Relaxed surfaces of HfPt5Ga2 (I4/mmm)

Miller indices refer to the conventional cell with roughly a = 4.0 Å, c = 15.2 Å. A slab's termination, or an adsorbate's site, needn't be the most stable one. Unless it was free, the lattice is the bulk crystal's, which may come from another functional.

A (001) slab (2 Ga, 1 Hf and 5 Pt atoms), relaxed in RPBE:
8
Lattice="4.0673 0 0 0 4.0673 0 0 0 22.5782" pbc="T T F"
Ga 0 0 7.787
Pt 2.034 0 9.274
Pt 0 2.034 9.274
Pt 0 0 11.289
Hf 2.034 2.034 11.289
Pt 2.034 0 13.304
Pt 0 2.034 13.304
Ga 0 0 14.791

A (001) slab with CO added as an adsorbate (1 C, 4 Ga, 2 Hf, 1 O and 10 Pt atoms), relaxed in RPBE with the first 10 atoms held:
18
Lattice="4.0673 4.0673 0 -4.0673 4.0673 0 0 0 22.5782" pbc="T T F"
Ga 0 0 6.537
Ga 0 4.067 6.537
Pt 0 2.034 8.024
Pt -2.034 4.067 8.024
Pt 2.034 4.067 8.024
Pt 0 6.101 8.024
Pt 0 0 10.039
Hf -2.034 2.034 10.039
Hf 2.034 2.034 10.039
Pt 0 4.067 10.039
Pt 0 2.039 12.056
Pt -2.028 4.067 12.057
Pt 2.028 4.067 12.057
Pt 0 6.095 12.058
Ga 0 0 13.501
Ga 0 4.066 13.565
C 0 0.021 15.561
O 0 0.04 16.713

A (001) slab with CO added as an adsorbate (1 C, 4 Ga, 2 Hf, 1 O and 10 Pt atoms), relaxed in RPBE with the first 10 atoms held:
18
Lattice="4.0673 4.0673 0 -4.0673 4.0673 0 0 0 22.5782" pbc="T T F"
Ga 0 0 6.537
Ga 0 4.067 6.537
Pt 0 2.034 8.024
Pt -2.034 4.067 8.024
Pt 2.034 4.067 8.024
Pt 0 6.101 8.024
Pt 0 0 10.039
Hf -2.034 2.034 10.039
Hf 2.034 2.034 10.039
Pt 0 4.067 10.039
Pt 0 2.033 12.056
Pt -2.034 4.067 12.055
Pt 2.034 4.067 12.056
Pt 0 6.101 12.056
Ga -4.067 4.067 13.538
Ga 0 4.067 13.538
C -2.034 5.298 17.464
O 2.034 2.353 17.664
